Relaxed crystal structures

GaV3O8 (Cm), relaxed in r2SCAN+U+rVV10:
{"group": "Cm", "cell": {"a": 11.822, "b": 3.716, "c": 6.443, "beta": 106.99}, "sites": [["Ga", "2a", 0, 0, 0], ["V", "2a", 0.0923, 0, 0.5716], ["V", "2a", 0.3015, 0, 0.0318], ["V", "2a", 0.3973, 0, 0.6115], ["O", "2a", 0.0627, 0, 0.3039], ["O", "2a", 0.1505, 0, 0.9428], ["O", "2a", 0.2575, 0, 0.6518], ["O", "2a", 0.3376, 0, 0.3013], ["O", "2a", 0.4584, 0, 0.9494], ["O", "2a", 0.5638, 0, 0.6136], ["O", "2a", 0.8306, 0, 1.0003], ["O", "2a", 0.9409, 0, 0.6515]]}

VO(SO4) (P4/n), relaxed in r2SCAN:
{"group": "P4/n", "origin": 2, "cell": {"a": 6.259, "c": 4.065}, "sites": [["V", "2c", 0.25, 0.25, 0.383], ["S", "2b", 0.25, 0.75, 0.5], ["O", "2c", 0.25, 0.25, 0.7735], ["O", "8g", 0.2858, 0.562, 0.2876]]}

VO2F (P21/c), relaxed in r2SCAN+U+rVV10:
{"group": "P2_1/c", "cell": {"a": 5.128, "b": 4.853, "c": 7.399, "beta": 94.9}, "sites": [["V", "4e", 0.2288, 0.2513, 0.294], ["O", "4e", 0.0435, 0.9613, 0.3091], ["O", "4e", 0.2556, 0.3625, 0.4983], ["F", "4e", 0.554, 0.0617, 0.3015]]}

VBO4 (I-4), relaxed in r2SCAN+U+rVV10:
{"group": "I-4", "cell": {"a": 4.686, "c": 7.214}, "sites": [["V", "2a", 0, 0, 0], ["B", "2c", 0, 0.5, 0.25], ["O", "8g", 0.1206, 0.2744, 0.1342]]}

VO2F (C2/c), relaxed in r2SCAN+U+rVV10:
{"group": "C2/c", "cell": {"a": 12.837, "b": 5.129, "c": 7.563, "beta": 125.09}, "sites": [["V", "8f", 0.146, -0.0217, 0.1917], ["O", "8f", 0.2559, 0.2307, 0.3111], ["O", "8f", 0.1348, 0.8877, 0.3812], ["F", "8f", 1.0025, 0.2168, 0.0485]]}

VO2F (P21/c), no spin, relaxed in r2SCAN+U+rVV10:
{"group": "P2_1/a", "cell": {"a": 10.282, "b": 5.063, "c": 7.565, "beta": 88.5}, "sites": [["V", "4e", 0.1465, 0.0586, 0.0449], ["V", "4e", 0.1434, 0.0921, 0.5435], ["O", "4e", 0.2271, 0.3609, 0.0539], ["O", "4e", 0.1448, 0.9641, 0.2456], ["O", "4e", 0.2738, 0.8702, 0.5516], ["O", "4e", 0.1226, 0.1737, 0.7455], ["F", "4e", 0.9761, 0.216, 0.0447], ["F", "4e", 0.023, 0.7846, 0.5435]]}

VO2F (P21/c), relaxed in r2SCAN+U+rVV10:
{"group": "P2_1/a", "cell": {"a": 10.28, "b": 5.063, "c": 7.566, "beta": 88.5}, "sites": [["V", "4e", 0.1464, 0.0595, 0.045], ["V", "4e", 0.1434, 0.092, 0.5436], ["O", "4e", 0.2271, 0.3614, 0.0537], ["O", "4e", 0.1448, 0.9649, 0.2457], ["O", "4e", 0.274, 0.8709, 0.5515], ["O", "4e", 0.1226, 0.1737, 0.7455], ["F", "4e", 0.9759, 0.2162, 0.0446], ["F", "4e", 0.0232, 0.7846, 0.5433]]}

VO2(OH) (P21/c), relaxed in r2SCAN+U+rVV10:
{"group": "P2_1/a", "cell": {"a": 10.337, "b": 5.038, "c": 7.613, "beta": 89.54}, "sites": [["V", "4e", 0.1451, 0.0588, 0.0522], ["V", "4e", 0.1426, 0.1041, 0.5431], ["O", "4e", 0.2305, 0.3551, 0.0526], ["O", "4e", 0.1478, 0.9705, 0.2545], ["O", "4e", 0.2826, 0.9031, 0.5541], ["O", "4e", 0.1183, 0.1978, 0.7403], ["O", "4e", 0.9748, 0.2166, 0.0493], ["O", "4e", 0.0322, 0.7789, 0.549], ["H", "4e", 0.9498, 0.3071, 0.1569], ["H", "4e", 0.0758, 0.6457, 0.4767]]}

VO2(OH) (P-1), relaxed in r2SCAN+U+rVV10:
{"group": "P-1", "cell": {"a": 7.738, "b": 7.788, "c": 4.014, "alpha": 91.24, "beta": 90.15, "gamma": 78.32}, "sites": [["V", "2i", 0.3163, 0.9504, 0.0987], ["V", "2i", 0.9695, 0.3073, 0.0965], ["O", "2i", 0.3242, 0.9528, 0.4942], ["O", "2i", 0.9719, 0.324, 0.4936], ["O", "2i", 0.1192, 0.1123, 0.0092], ["O", "2i", 0.2337, 0.7599, 0.0018], ["O", "2i", 0.4388, 0.1522, 0.0075], ["O", "2i", 0.1592, 0.4454, 0.0072], ["H", "2i", 0.3714, 0.2413, 0.8671], ["H", "2i", 0.2288, 0.452, 0.2057]]}

VO2F (C2/c), relaxed in r2SCAN+U+rVV10:
{"group": "C2/c", "cell": {"a": 13.392, "b": 4.933, "c": 7.52, "beta": 126.87}, "sites": [["V", "8f", 0.1207, -0.023, 0.1677], ["O", "8f", 1.0038, 0.2283, 0.0555], ["O", "8f", 0.1346, 0.8771, 0.383], ["F", "8f", 0.2572, 0.2313, 0.3131]]}
